Relaxed surfaces of Sc3N (R-3m)

Miller indices refer to the conventional cell with roughly a = 3.2 Å, c = 48.1 Å. A slab's termination, or an adsorbate's site, needn't be the most stable one. Unless it was free, the lattice is the bulk crystal's, which may come from another functional.

A (0001) slab (2 N and 6 Sc atoms, net moment 1.1 μB), relaxed in r2SCAN with the first 3 atoms held:
8
Lattice="3.2275 0 0 -1.6137 2.7951 0 0 0 28.0506" pbc="T T F"
N 0 0 11.272
Sc 0 1.863 12.418
Sc 0 0 15.282
Sc 0 0 7.468
N 0 1.863 8.588
Sc 1.614 0.932 9.94
Sc 0 1.863 17.983
Sc 1.614 0.932 20.57

A (1 0 -1 10) slab (10 N and 30 Sc atoms), relaxed in r2SCAN:
40
Lattice="3.2275 0 0 0 18.5276 0 0 0 25.6279" pbc="T T F"
Sc 0 9.28 7.463
Sc 0 12.675 7.744
Sc 1.614 6.464 7.903
N 1.614 14.036 8.004
Sc 0 15.665 8.213
N 1.614 17.229 8.242
Sc 0 0.107 8.375
Sc 0 3.632 8.421
Sc 1.614 10.637 9.875
Sc 1.614 13.959 10.206
Sc 0 7.851 10.317
N 0 15.459 10.363
N 0 0.168 10.528
Sc 1.614 17.072 10.501
Sc 1.614 1.636 10.677
Sc 1.614 5.071 10.778
Sc 0 12.024 12.396
Sc 0 15.421 12.581
N 1.614 16.894 12.747
Sc 0 -0.001 12.813
Sc 1.614 9.263 12.813
N 1.614 1.631 12.879
Sc 0 3.104 13.046
Sc 0 6.502 13.23
Sc 1.614 13.455 14.849
Sc 1.614 16.889 14.95
Sc 1.614 1.454 15.125
N 0 18.357 15.098
N 0 3.067 15.263
Sc 0 10.674 15.309
Sc 1.614 4.567 15.42
Sc 1.614 7.888 15.751
Sc 0 14.893 17.205
Sc 0 18.419 17.252
N 1.614 1.297 17.384
Sc 0 2.861 17.413
N 1.614 4.49 17.622
Sc 1.614 12.062 17.723
Sc 0 5.851 17.883
Sc 0 9.245 18.164

A (1 0 -1 13) slab (20 N and 60 Sc atoms), relaxed in r2SCAN with the first 22 atoms held:
80
Lattice="3.2275 0 0 0 40.158 0 0 0 26.0464" pbc="T T F"
Sc 0 5.135 11.047
Sc 1.614 25.214 11.047
Sc 1.614 2.452 11.909
Sc 0 22.531 11.909
Sc 1.614 19.848 12.77
Sc 0 39.927 12.77
Sc 1.614 10.23 13.035
Sc 1.614 13.335 13.023
N 0 14.964 12.959
Sc 1.614 16.44 13.011
Sc 0 30.309 13.035
Sc 0 33.414 13.023
N 1.614 35.043 12.959
Sc 0 36.519 13.011
N 0 11.705 13.087
N 1.614 31.784 13.087
Sc 1.614 6.822 13.277
Sc 0 26.901 13.277
Sc 0 4.138 14.138
Sc 1.614 24.217 14.138
Sc 1.614 1.455 14.999
Sc 0 21.534 14.999
Sc 0 19.237 7.566
Sc 1.614 16.528 8.273
Sc 0 36.671 8.47
Sc 1.614 6.94 8.639
N 0 11.566 8.583
Sc 1.614 12.984 8.58
Sc 0 27.024 8.616
N 1.614 31.657 8.584
Sc 0 33.081 8.585
N 0 8.33 8.698
Sc 1.614 9.992 8.717
N 1.614 28.413 8.691
Sc 0 30.082 8.712
Sc 0 23.517 8.795
Sc 1.614 3.468 8.863
Sc 0 0.72 9.651
Sc 1.614 20.855 9.778
Sc 0 18.148 10.494
Sc 1.614 38.219 10.63
N 1.614 13.28 10.72
Sc 0 14.754 10.744
N 0 33.356 10.724
Sc 0 11.656 10.838
Sc 1.614 31.74 10.837
Sc 1.614 34.842 10.75
Sc 0 8.512 10.888
N 1.614 10.032 10.865
Sc 1.614 28.593 10.879
N 0 30.108 10.859
Sc 0 15.013 15.208
N 1.614 16.638 15.181
Sc 0 18.157 15.159
Sc 1.614 35.088 15.209
N 0 36.72 15.187
Sc 1.614 38.235 15.167
Sc 0 11.916 15.303
N 1.614 13.39 15.326
Sc 1.614 31.986 15.296
N 0 33.472 15.323
Sc 1.614 28.609 15.416
Sc 0 8.522 15.553
Sc 1.614 5.814 16.268
Sc 0 25.95 16.395
Sc 1.614 23.202 17.183
Sc 0 3.153 17.251
Sc 1.614 16.678 17.329
N 0 18.34 17.348
Sc 0 36.746 17.334
Sc 1.614 19.729 17.407
N 1.614 38.415 17.356
Sc 0 39.804 17.43
Sc 1.614 13.686 17.467
N 0 15.104 17.463
Sc 0 33.747 17.461
N 1.614 35.171 17.463
Sc 0 30.157 17.577
Sc 1.614 10.142 17.774
Sc 0 7.433 18.48

A (10-17) slab (8 N and 24 Sc atoms, net moment 1.2 μB), relaxed in r2SCAN with the first 12 atoms held:
32
Lattice="3.2275 0 0 -1.6137 17.2916 0 0 0 24.8893" pbc="T T F"
Sc 1.614 14.288 10.684
N 0 15.701 11.115
Sc 0 0 11.473
N 1.614 1.591 11.831
Sc 0 3.003 12.262
Sc 0 11.987 12.627
Sc 1.614 9.173 12.767
Sc 0 6.358 12.908
Sc 0 15.343 13.273
N 1.614 16.755 13.704
Sc 1.614 1.054 14.062
N 0 2.645 14.42
Sc 0 9.974 7.45
Sc 1.614 7.141 7.599
Sc 0 4.365 7.762
Sc 0 13.337 8.104
N 1.614 14.655 8.542
Sc 0 16.26 8.998
N 0 0.475 9.304
Sc 1.614 1.882 9.603
Sc 1.614 10.995 9.982
Sc 0 8.147 10.11
Sc 1.614 5.334 10.278
Sc 1.614 4.108 14.815
Sc 1.614 13.059 15.173
Sc 0 10.239 15.307
Sc 1.614 7.36 15.496
Sc 1.614 16.45 15.85
N 1.614 0.528 16.22
Sc 0 2.074 16.512
N 1.614 3.641 16.981
Sc 0 4.944 17.404
